Relaxed surfaces of Ru3TaTi3Cu2 (I4mm)

Miller indices refer to the conventional cell with roughly a = 3.1 Å, c = 27.4 Å. A slab's termination, or an adsorbate's site, needn't be the most stable one. Unless it was free, the lattice is the bulk crystal's, which may come from another functional.

A (110) slab (8 Cu, 12 Ru, 4 Ta and 12 Ti atoms), relaxed in r2SCAN:
36
Lattice="4.3844 0 0 -2.1922 13.3408 0 0 0 21.4767" pbc="T T F"
Ti 2.192 4.626 7.348
Ta 2.192 1.615 7.366
Ti 0 8.927 7.404
Ti 0 11.871 7.397
Cu 0 6.153 7.505
Cu 2.192 7.399 7.512
Ru 0 0.1 7.601
Ru 0 3.224 7.596
Ru 2.192 10.328 7.631
Ru 2.192 0.091 9.631
Ta 0 1.626 9.602
Ru 2.192 3.225 9.631
Ti 0 4.715 9.59
Cu 2.192 6.117 9.639
Cu 0 7.429 9.645
Ti 2.192 8.867 9.602
Ru 0 10.331 9.644
Ti 2.192 11.855 9.612
Ru 0 0.091 11.846
Ru 0 3.225 11.846
Cu 0 6.117 11.838
Cu 2.192 7.429 11.831
Ru 2.192 10.331 11.833
Ta 2.192 1.626 11.875
Ti 2.192 4.715 11.887
Ti 0 8.867 11.875
Ti 0 11.855 11.865
Ru 0 10.328 13.845
Ru 2.192 0.1 13.875
Ru 2.192 3.224 13.881
Cu 2.192 6.153 13.971
Cu 0 7.399 13.964
Ta 0 1.615 14.11
Ti 0 4.626 14.128
Ti 2.192 8.927 14.073
Ti 2.192 11.871 14.079

A (110) slab with H added as an adsorbate (16 Cu, 1 H, 24 Ru, 8 Ta and 24 Ti atoms), relaxed in r2SCAN with the first 36 atoms held:
73
Lattice="8.7689 0 0 -2.1922 13.3408 0 0 0 21.4767" pbc="T T F"
Ta 2.192 1.615 6.116
Ta 6.577 1.615 6.116
Ti 2.192 4.626 6.098
Ti 6.577 4.626 6.098
Ti 0 11.871 6.147
Ti 4.384 11.871 6.147
Ti 0 8.927 6.154
Ti 4.384 8.927 6.154
Ru 0 3.224 6.346
Ru 4.384 3.224 6.346
Cu 0 6.153 6.255
Cu 4.384 6.153 6.255
Cu 2.192 7.399 6.262
Cu 6.577 7.399 6.262
Ru 0 0.1 6.351
Ru 4.384 0.1 6.351
Ru 2.192 10.328 6.381
Ru 6.577 10.328 6.381
Ti 0 4.715 8.34
Ti 4.384 4.715 8.34
Ru 2.192 0.091 8.381
Ru 6.577 0.091 8.381
Ta 0 1.626 8.352
Ta 4.384 1.626 8.352
Ru 2.192 3.225 8.381
Ru 6.577 3.225 8.381
Cu 2.192 6.117 8.389
Cu 6.577 6.117 8.389
Cu 0 7.429 8.395
Cu 4.384 7.429 8.395
Ti 2.192 8.867 8.352
Ti 6.577 8.867 8.352
Ru 0 10.331 8.394
Ru 4.384 10.331 8.394
Ti 2.192 11.855 8.362
Ti 6.577 11.855 8.362
Ru -0.003 0.092 10.596
Ru 4.382 0.085 10.598
Ta 2.192 1.628 10.625
Ta 6.575 1.626 10.624
Ru -0.001 3.228 10.595
Ru 4.384 3.227 10.596
Ti 2.192 4.72 10.638
Ti 6.575 4.719 10.638
Cu -0.001 6.118 10.58
Cu 4.385 6.119 10.582
Cu 2.194 7.428 10.578
Cu 6.577 7.429 10.581
Ti 0 8.856 10.62
Ti 4.389 8.863 10.621
Ru 2.178 10.325 10.593
Ru 6.591 10.329 10.581
Ti -0.006 11.862 10.612
Ti 4.388 11.852 10.611
Ru 2.182 0.095 12.625
Ru 6.578 0.09 12.625
Ru 2.192 3.222 12.631
Ru 6.573 3.219 12.631
Ru -0.082 10.329 12.622
Ru 4.385 10.32 12.586
Cu 2.193 6.162 12.725
Cu 6.579 6.15 12.721
Cu -0.001 7.393 12.708
Cu 4.386 7.395 12.712
Ti 2.215 8.909 12.825
Ti 6.579 8.922 12.832
Ti 2.208 11.887 12.827
Ti 6.569 11.873 12.841
Ta -0.002 1.622 12.854
Ta 4.382 1.619 12.853
Ti 0.004 4.634 12.873
Ti 4.384 4.635 12.877
H 1.222 10.346 13.832

A (110) slab with H added as an adsorbate (16 Cu, 1 H, 24 Ru, 8 Ta and 24 Ti atoms), relaxed in r2SCAN with the first 36 atoms held:
73
Lattice="8.7689 0 0 -2.1922 13.3408 0 0 0 21.4767" pbc="T T F"
Ta 2.192 1.615 6.116
Ta 6.577 1.615 6.116
Ti 2.192 4.626 6.098
Ti 6.577 4.626 6.098
Ti 0 11.871 6.147
Ti 4.384 11.871 6.147
Ti 0 8.927 6.154
Ti 4.384 8.927 6.154
Ru 0 3.224 6.346
Ru 4.384 3.224 6.346
Cu 0 6.153 6.255
Cu 4.384 6.153 6.255
Cu 2.192 7.399 6.262
Cu 6.577 7.399 6.262
Ru 0 0.1 6.351
Ru 4.384 0.1 6.351
Ru 2.192 10.328 6.381
Ru 6.577 10.328 6.381
Ti 0 4.715 8.34
Ti 4.384 4.715 8.34
Ru 2.192 0.091 8.381
Ru 6.577 0.091 8.381
Ta 0 1.626 8.352
Ta 4.384 1.626 8.352
Ru 2.192 3.225 8.381
Ru 6.577 3.225 8.381
Cu 2.192 6.117 8.389
Cu 6.577 6.117 8.389
Cu 0 7.429 8.395
Cu 4.384 7.429 8.395
Ti 2.192 8.867 8.352
Ti 6.577 8.867 8.352
Ru 0 10.331 8.394
Ru 4.384 10.331 8.394
Ti 2.192 11.855 8.362
Ti 6.577 11.855 8.362
Ru 0.016 0.088 10.598
Ru 4.371 0.094 10.605
Ta 2.189 1.633 10.623
Ta 6.578 1.626 10.62
Ru -0.003 3.231 10.593
Ru 4.382 3.225 10.594
Ti 2.193 4.722 10.641
Ti 6.574 4.718 10.637
Cu 0 6.119 10.582
Cu 4.384 6.117 10.585
Cu 2.193 7.43 10.582
Cu 6.575 7.427 10.575
Ti -0.001 8.861 10.624
Ti 4.383 8.863 10.623
Ru 2.191 10.334 10.583
Ru 6.574 10.325 10.58
Ti -0.005 11.845 10.612
Ti 4.388 11.852 10.611
Ru 6.587 0.097 12.618
Ru 2.179 3.218 12.628
Ru 6.579 3.214 12.63
Ru -0.009 10.327 12.592
Ru 4.382 10.333 12.593
Ru 2.108 0.093 12.654
Cu 2.187 6.149 12.734
Cu 6.568 6.149 12.727
Cu -0.006 7.402 12.718
Cu 4.378 7.399 12.712
Ti 2.184 8.922 12.824
Ti 6.569 8.917 12.818
Ti 2.21 11.847 12.82
Ti 6.57 11.864 12.839
Ta -0.013 1.62 12.87
Ta 4.402 1.637 12.854
Ti -0.005 4.637 12.873
Ti 4.376 4.627 12.878
H 3.419 0.094 13.865

A (110) slab with CO added as an adsorbate (1 C, 16 Cu, 1 O, 24 Ru, 8 Ta and 24 Ti atoms), relaxed in r2SCAN with the first 36 atoms held:
74
Lattice="8.7689 0 0 -2.1922 13.3408 0 0 0 21.4767" pbc="T T F"
Ta 2.192 1.615 6.116
Ta 6.577 1.615 6.116
Ti 2.192 4.626 6.098
Ti 6.577 4.626 6.098
Ti 0 11.871 6.147
Ti 4.384 11.871 6.147
Ti 0 8.927 6.154
Ti 4.384 8.927 6.154
Ru 0 3.224 6.346
Ru 4.384 3.224 6.346
Cu 0 6.153 6.255
Cu 4.384 6.153 6.255
Cu 2.192 7.399 6.262
Cu 6.577 7.399 6.262
Ru 0 0.1 6.351
Ru 4.384 0.1 6.351
Ru 2.192 10.328 6.381
Ru 6.577 10.328 6.381
Ti 0 4.715 8.34
Ti 4.384 4.715 8.34
Ru 2.192 0.091 8.381
Ru 6.577 0.091 8.381
Ta 0 1.626 8.352
Ta 4.384 1.626 8.352
Ru 2.192 3.225 8.381
Ru 6.577 3.225 8.381
Cu 2.192 6.117 8.389
Cu 6.577 6.117 8.389
Cu 0 7.429 8.395
Cu 4.384 7.429 8.395
Ti 2.192 8.867 8.352
Ti 6.577 8.867 8.352
Ru 0 10.331 8.394
Ru 4.384 10.331 8.394
Ti 2.192 11.855 8.362
Ti 6.577 11.855 8.362
Ru 0.001 0.097 10.575
Ru 4.385 0.088 10.585
Ta 2.175 1.627 10.637
Ta 6.594 1.628 10.635
Ru 4.385 3.227 10.587
Ru 0 3.261 10.559
Ti 2.191 4.714 10.635
Ti 6.578 4.714 10.635
Cu 0 6.128 10.581
Cu 4.384 6.119 10.579
Cu 2.194 7.428 10.573
Cu 6.576 7.422 10.567
Ti 0 8.866 10.621
Ti 4.385 8.867 10.62
Ru 2.193 10.328 10.572
Ru 6.577 10.313 10.567
Ti -0.023 11.853 10.628
Ti 4.408 11.853 10.629
Ru 2.293 0.107 12.631
Ru 6.477 0.108 12.63
Ru 2.218 3.231 12.623
Ru 6.549 3.232 12.624
Ru 0.021 10.316 12.591
Ru 4.366 10.315 12.591
Cu 2.19 6.151 12.72
Cu 6.579 6.153 12.718
Cu 0.002 7.397 12.711
Cu 4.383 7.398 12.711
Ti 2.192 8.9 12.815
Ti 6.577 8.908 12.791
Ti 2.192 11.858 12.815
Ta 0.002 1.597 12.922
Ta 4.386 1.628 12.869
Ti -0.001 4.62 12.853
Ti 4.386 4.656 12.869
Ti 6.576 11.823 12.982
C 0.009 0.153 14.324
O 6.587 12.4 14.93

A (110) slab with CO added as an adsorbate (1 C, 16 Cu, 1 O, 24 Ru, 8 Ta and 24 Ti atoms), relaxed in r2SCAN with the first 36 atoms held:
74
Lattice="8.7689 0 0 -2.1922 13.3408 0 0 0 21.4767" pbc="T T F"
Ta 2.192 1.615 6.116
Ta 6.577 1.615 6.116
Ti 2.192 4.626 6.098
Ti 6.577 4.626 6.098
Ti 0 11.871 6.147
Ti 4.384 11.871 6.147
Ti 0 8.927 6.154
Ti 4.384 8.927 6.154
Ru 0 3.224 6.346
Ru 4.384 3.224 6.346
Cu 0 6.153 6.255
Cu 4.384 6.153 6.255
Cu 2.192 7.399 6.262
Cu 6.577 7.399 6.262
Ru 0 0.1 6.351
Ru 4.384 0.1 6.351
Ru 2.192 10.328 6.381
Ru 6.577 10.328 6.381
Ti 0 4.715 8.34
Ti 4.384 4.715 8.34
Ru 2.192 0.091 8.381
Ru 6.577 0.091 8.381
Ta 0 1.626 8.352
Ta 4.384 1.626 8.352
Ru 2.192 3.225 8.381
Ru 6.577 3.225 8.381
Cu 2.192 6.117 8.389
Cu 6.577 6.117 8.389
Cu 0 7.429 8.395
Cu 4.384 7.429 8.395
Ti 2.192 8.867 8.352
Ti 6.577 8.867 8.352
Ru 0 10.331 8.394
Ru 4.384 10.331 8.394
Ti 2.192 11.855 8.362
Ti 6.577 11.855 8.362
Ru 0 0.086 10.6
Ru 4.384 0.086 10.6
Ta 2.192 1.627 10.622
Ta 6.576 1.637 10.626
Ru 0 3.228 10.595
Ru 4.384 3.228 10.595
Ti 2.188 4.72 10.637
Ti 6.58 4.722 10.638
Cu 0 6.12 10.581
Cu 4.384 6.116 10.576
Cu 2.191 7.427 10.582
Cu 6.579 7.428 10.581
Ti 4.384 8.834 10.572
Ti 0.001 8.865 10.63
Ru 2.245 10.32 10.609
Ru 6.524 10.321 10.609
Ti 0 11.847 10.613
Ti 4.384 11.891 10.592
Ru 2.193 0.095 12.627
Ru 6.575 0.094 12.626
Ru 2.19 3.223 12.63
Ru 6.577 3.222 12.633
Ru 0 10.315 12.584
Cu 2.191 6.158 12.722
Cu 6.576 6.159 12.721
Cu 0.001 7.399 12.712
Cu 4.384 7.396 12.69
Ru 4.384 10.346 12.748
Ti 2.186 8.909 12.832
Ti 6.583 8.908 12.829
Ti 2.162 11.918 12.833
Ti 6.603 11.918 12.833
Ta 0 1.634 12.855
Ta 4.385 1.633 12.857
Ti -0.001 4.64 12.882
Ti 4.384 4.64 12.87
C 4.393 10.366 14.629
O 4.399 10.375 15.789

A (110) slab with CO added as an adsorbate (1 C, 16 Cu, 1 O, 24 Ru, 8 Ta and 24 Ti atoms), relaxed in r2SCAN with the first 36 atoms held:
74
Lattice="8.7689 0 0 -2.1922 13.3408 0 0 0 21.4767" pbc="T T F"
Ta 2.192 1.615 6.116
Ta 6.577 1.615 6.116
Ti 2.192 4.626 6.098
Ti 6.577 4.626 6.098
Ti 0 11.871 6.147
Ti 4.384 11.871 6.147
Ti 0 8.927 6.154
Ti 4.384 8.927 6.154
Ru 0 3.224 6.346
Ru 4.384 3.224 6.346
Cu 0 6.153 6.255
Cu 4.384 6.153 6.255
Cu 2.192 7.399 6.262
Cu 6.577 7.399 6.262
Ru 0 0.1 6.351
Ru 4.384 0.1 6.351
Ru 2.192 10.328 6.381
Ru 6.577 10.328 6.381
Ti 0 4.715 8.34
Ti 4.384 4.715 8.34
Ru 2.192 0.091 8.381
Ru 6.577 0.091 8.381
Ta 0 1.626 8.352
Ta 4.384 1.626 8.352
Ru 2.192 3.225 8.381
Ru 6.577 3.225 8.381
Cu 2.192 6.117 8.389
Cu 6.577 6.117 8.389
Cu 0 7.429 8.395
Cu 4.384 7.429 8.395
Ti 2.192 8.867 8.352
Ti 6.577 8.867 8.352
Ru 0 10.331 8.394
Ru 4.384 10.331 8.394
Ti 2.192 11.855 8.362
Ti 6.577 11.855 8.362
Ru 0.001 0.052 10.56
Ru 4.384 0.096 10.588
Ta 2.161 1.628 10.647
Ta 6.609 1.628 10.646
Ru 0 3.222 10.559
Ru 4.384 3.224 10.582
Ti 2.181 4.714 10.642
Ti 6.588 4.713 10.642
Cu 0 6.131 10.563
Cu 4.384 6.115 10.582
Cu 2.192 7.43 10.574
Cu 6.577 7.428 10.576
Ti 0 8.866 10.615
Ti 4.385 8.862 10.618
Ru 2.193 10.33 10.577
Ru 6.576 10.316 10.581
Ti 0.005 11.857 10.609
Ti 4.379 11.857 10.609
Ru 2.211 0.088 12.624
Ru 6.561 0.089 12.624
Ru 2.3 3.269 12.626
Ru 6.468 3.267 12.626
Ru 0.01 10.321 12.592
Ru 4.376 10.323 12.591
Cu 2.197 6.173 12.72
Cu 6.572 6.173 12.72
Cu 0.002 7.423 12.698
Cu 4.386 7.414 12.707
Ti 2.196 8.914 12.821
Ti 6.576 8.914 12.824
Ti 2.189 11.842 12.823
Ti 6.577 11.844 12.786
Ta 4.386 1.608 12.85
Ti 0.001 4.651 12.915
Ti 4.385 4.666 12.882
Ta 0.001 1.521 12.987
C 0.013 3.266 14.279
O 0.015 2.185 14.952

A (110) slab (16 Cu, 24 Ru, 8 Ta and 24 Ti atoms), relaxed in HSE06+D4 with the first 36 atoms held:
72
Lattice="8.7689 0 0 -2.1922 13.3408 0 0 0 21.4767" pbc="T T F"
Ta 2.192 1.615 6.116
Ta 6.577 1.615 6.116
Ti 2.192 4.626 6.098
Ti 6.577 4.626 6.098
Ti 0 11.871 6.147
Ti 4.384 11.871 6.147
Ti 0 8.927 6.154
Ti 4.384 8.927 6.154
Ru 0 3.224 6.346
Ru 4.384 3.224 6.346
Cu 0 6.153 6.255
Cu 4.384 6.153 6.255
Cu 2.192 7.399 6.262
Cu 6.577 7.399 6.262
Ru 0 0.1 6.351
Ru 4.384 0.1 6.351
Ru 2.192 10.328 6.381
Ru 6.577 10.328 6.381
Ti 0 4.715 8.34
Ti 4.384 4.715 8.34
Ru 2.192 0.091 8.381
Ru 6.577 0.091 8.381
Ta 0 1.626 8.352
Ta 4.384 1.626 8.352
Ru 2.192 3.225 8.381
Ru 6.577 3.225 8.381
Cu 2.192 6.117 8.389
Cu 6.577 6.117 8.389
Cu 0 7.429 8.395
Cu 4.384 7.429 8.395
Ti 2.192 8.867 8.352
Ti 6.577 8.867 8.352
Ru 0 10.331 8.394
Ru 4.384 10.331 8.394
Ti 2.192 11.855 8.362
Ti 6.577 11.855 8.362
Ru 2.192 10.346 10.545
Ru 6.577 10.346 10.545
Ru 0 0.1 10.555
Ru 4.385 0.1 10.555
Ta 2.192 1.618 10.601
Ta 6.577 1.618 10.601
Ru 0 3.213 10.561
Ru 4.385 3.213 10.561
Ti 2.191 4.701 10.622
Ti 6.576 4.701 10.622
Cu -0.001 6.11 10.575
Cu 4.384 6.11 10.575
Cu 2.192 7.432 10.567
Cu 6.577 7.432 10.567
Ti 0 8.884 10.606
Ti 4.385 8.884 10.606
Ti 0 11.856 10.579
Ti 4.384 11.856 10.579
Ru 0 10.346 12.526
Ru 4.384 10.346 12.526
Ru 2.193 0.096 12.557
Ru 6.577 0.096 12.557
Ru 2.192 3.212 12.563
Ru 6.576 3.212 12.563
Cu 2.191 6.13 12.71
Cu 6.576 6.13 12.71
Cu 0.001 7.426 12.7
Cu 4.385 7.426 12.7
Ta 0.001 1.594 12.827
Ta 4.385 1.594 12.827
Ti 0 4.579 12.837
Ti 4.385 4.579 12.837
Ti 2.192 8.976 12.776
Ti 6.577 8.976 12.776
Ti 2.191 11.854 12.785
Ti 6.576 11.854 12.785

A (110) slab with H added as an adsorbate (16 Cu, 1 H, 24 Ru, 8 Ta and 24 Ti atoms), relaxed in HSE06+D4 with the first 36 atoms held:
73
Lattice="8.7689 0 0 -2.1922 13.3408 0 0 0 21.4767" pbc="T T F"
Ta 2.192 1.615 6.116
Ta 6.577 1.615 6.116
Ti 2.192 4.626 6.098
Ti 6.577 4.626 6.098
Ti 0 11.871 6.147
Ti 4.384 11.871 6.147
Ti 0 8.927 6.154
Ti 4.384 8.927 6.154
Ru 0 3.224 6.346
Ru 4.384 3.224 6.346
Cu 0 6.153 6.255
Cu 4.384 6.153 6.255
Cu 2.192 7.399 6.262
Cu 6.577 7.399 6.262
Ru 0 0.1 6.351
Ru 4.384 0.1 6.351
Ru 2.192 10.328 6.381
Ru 6.577 10.328 6.381
Ti 0 4.715 8.34
Ti 4.384 4.715 8.34
Ru 2.192 0.091 8.381
Ru 6.577 0.091 8.381
Ta 0 1.626 8.352
Ta 4.384 1.626 8.352
Ru 2.192 3.225 8.381
Ru 6.577 3.225 8.381
Cu 2.192 6.117 8.389
Cu 6.577 6.117 8.389
Cu 0 7.429 8.395
Cu 4.384 7.429 8.395
Ti 2.192 8.867 8.352
Ti 6.577 8.867 8.352
Ru 0 10.331 8.394
Ru 4.384 10.331 8.394
Ti 2.192 11.855 8.362
Ti 6.577 11.855 8.362
Ru 6.594 10.344 10.547
Ru -0.001 0.101 10.555
Ru 4.383 0.095 10.559
Ta 2.192 1.621 10.601
Ta 6.576 1.62 10.599
Ru 0 3.213 10.562
Ru 4.385 3.211 10.562
Ti 2.192 4.706 10.624
Ti 6.575 4.705 10.625
Cu 0 6.109 10.572
Cu 4.384 6.11 10.572
Cu 2.193 7.431 10.564
Cu 6.578 7.431 10.571
Ti 0 8.873 10.6
Ti 4.39 8.881 10.601
Ru 2.179 10.34 10.556
Ti -0.005 11.865 10.577
Ti 4.391 11.854 10.573
Ru 4.385 10.336 12.517
Ru 2.178 0.09 12.556
Ru 6.581 0.085 12.553
Ru 2.196 3.211 12.563
Ru 6.573 3.209 12.564
Ru -0.077 10.347 12.555
Cu 2.192 6.141 12.712
Cu 6.58 6.126 12.708
Cu 0 7.423 12.696
Cu 4.385 7.419 12.694
Ta -0.003 1.594 12.83
Ta 4.385 1.595 12.83
Ti 0.005 4.58 12.834
Ti 4.38 4.581 12.84
Ti 2.221 8.955 12.772
Ti 6.578 8.979 12.786
Ti 2.217 11.889 12.784
Ti 6.566 11.875 12.807
H 1.213 10.361 13.775

A (110) slab with CO added as an adsorbate (1 C, 16 Cu, 1 O, 24 Ru, 8 Ta and 24 Ti atoms), relaxed in HSE06+D4 with the first 36 atoms held:
74
Lattice="8.7689 0 0 -2.1922 13.3408 0 0 0 21.4767" pbc="T T F"
Ta 2.192 1.615 6.116
Ta 6.577 1.615 6.116
Ti 2.192 4.626 6.098
Ti 6.577 4.626 6.098
Ti 0 11.871 6.147
Ti 4.384 11.871 6.147
Ti 0 8.927 6.154
Ti 4.384 8.927 6.154
Ru 0 3.224 6.346
Ru 4.384 3.224 6.346
Cu 0 6.153 6.255
Cu 4.384 6.153 6.255
Cu 2.192 7.399 6.262
Cu 6.577 7.399 6.262
Ru 0 0.1 6.351
Ru 4.384 0.1 6.351
Ru 2.192 10.328 6.381
Ru 6.577 10.328 6.381
Ti 0 4.715 8.34
Ti 4.384 4.715 8.34
Ru 2.192 0.091 8.381
Ru 6.577 0.091 8.381
Ta 0 1.626 8.352
Ta 4.384 1.626 8.352
Ru 2.192 3.225 8.381
Ru 6.577 3.225 8.381
Cu 2.192 6.117 8.389
Cu 6.577 6.117 8.389
Cu 0 7.429 8.395
Cu 4.384 7.429 8.395
Ti 2.192 8.867 8.352
Ti 6.577 8.867 8.352
Ru 0 10.331 8.394
Ru 4.384 10.331 8.394
Ti 2.192 11.855 8.362
Ti 6.577 11.855 8.362
Ti 4.385 8.848 10.547
Ru -0.001 0.097 10.561
Ru 4.385 0.097 10.561
Ta 2.193 1.624 10.598
Ta 6.576 1.632 10.605
Ru 0 3.214 10.562
Ru 4.385 3.213 10.564
Ti 2.187 4.71 10.623
Ti 6.58 4.71 10.626
Cu -0.001 6.111 10.567
Cu 4.385 6.108 10.569
Cu 2.192 7.43 10.573
Cu 6.577 7.431 10.572
Ti 0.001 8.879 10.605
Ru 2.246 10.335 10.57
Ru 6.523 10.335 10.57
Ti 0 11.849 10.574
Ti 4.384 11.897 10.559
Ru 0 10.327 12.514
Ru 2.194 0.087 12.553
Ru 6.574 0.086 12.559
Ru 2.19 3.215 12.56
Ru 6.579 3.216 12.566
Cu 2.192 6.136 12.712
Cu 6.573 6.138 12.713
Cu 0 7.419 12.692
Cu 4.383 7.429 12.677
Ru 4.384 10.363 12.661
Ta 0.003 1.607 12.833
Ta 4.383 1.606 12.834
Ti 0.001 4.589 12.845
Ti 4.382 4.59 12.834
Ti 2.18 8.958 12.778
Ti 6.588 8.957 12.776
Ti 2.149 11.927 12.8
Ti 6.615 11.926 12.797
C 4.376 10.394 14.537
O 4.366 10.408 15.688

A (110) slab with CO added as an adsorbate (1 C, 16 Cu, 1 O, 24 Ru, 8 Ta and 24 Ti atoms), relaxed in HSE06+D4 with the first 36 atoms held:
74
Lattice="8.7689 0 0 -2.1922 13.3408 0 0 0 21.4767" pbc="T T F"
Ta 2.192 1.615 6.116
Ta 6.577 1.615 6.116
Ti 2.192 4.626 6.098
Ti 6.577 4.626 6.098
Ti 0 11.871 6.147
Ti 4.384 11.871 6.147
Ti 0 8.927 6.154
Ti 4.384 8.927 6.154
Ru 0 3.224 6.346
Ru 4.384 3.224 6.346
Cu 0 6.153 6.255
Cu 4.384 6.153 6.255
Cu 2.192 7.399 6.262
Cu 6.577 7.399 6.262
Ru 0 0.1 6.351
Ru 4.384 0.1 6.351
Ru 2.192 10.328 6.381
Ru 6.577 10.328 6.381
Ti 0 4.715 8.34
Ti 4.384 4.715 8.34
Ru 2.192 0.091 8.381
Ru 6.577 0.091 8.381
Ta 0 1.626 8.352
Ta 4.384 1.626 8.352
Ru 2.192 3.225 8.381
Ru 6.577 3.225 8.381
Cu 2.192 6.117 8.389
Cu 6.577 6.117 8.389
Cu 0 7.429 8.395
Cu 4.384 7.429 8.395
Ti 2.192 8.867 8.352
Ti 6.577 8.867 8.352
Ru 0 10.331 8.394
Ru 4.384 10.331 8.394
Ti 2.192 11.855 8.362
Ti 6.577 11.855 8.362
Ru 0.002 0.058 10.521
Ru 4.385 0.099 10.547
Ru 0 3.212 10.518
Ru 4.385 3.213 10.548
Ru 2.193 10.342 10.542
Ru 6.577 10.33 10.544
Ta 2.161 1.624 10.62
Ta 6.609 1.623 10.621
Ti 2.185 4.696 10.626
Ti 6.586 4.695 10.626
Cu 0.001 6.122 10.553
Cu 4.386 6.109 10.569
Cu 2.194 7.432 10.562
Cu 6.579 7.431 10.565
Ti 0 8.885 10.597
Ti 4.387 8.882 10.6
Ti 0.007 11.859 10.571
Ti 4.378 11.86 10.572
Ru 0.007 10.337 12.523
Ru 4.378 10.339 12.523
Ru 2.216 0.083 12.552
Ru 6.559 0.085 12.554
Ru 2.31 3.261 12.567
Ru 6.462 3.257 12.567
Cu 2.203 6.154 12.705
Cu 6.573 6.15 12.706
Cu 0.004 7.443 12.683
Cu 4.388 7.441 12.692
Ti 6.578 11.839 12.738
Ta 4.386 1.575 12.813
Ti 4.387 4.609 12.841
Ti 2.197 8.974 12.774
Ti 6.578 8.974 12.783
Ti 2.189 11.84 12.788
Ta 0.003 1.509 12.947
Ti 0.006 4.599 12.862
C 0.033 3.246 14.211
O 0.037 2.17 14.891
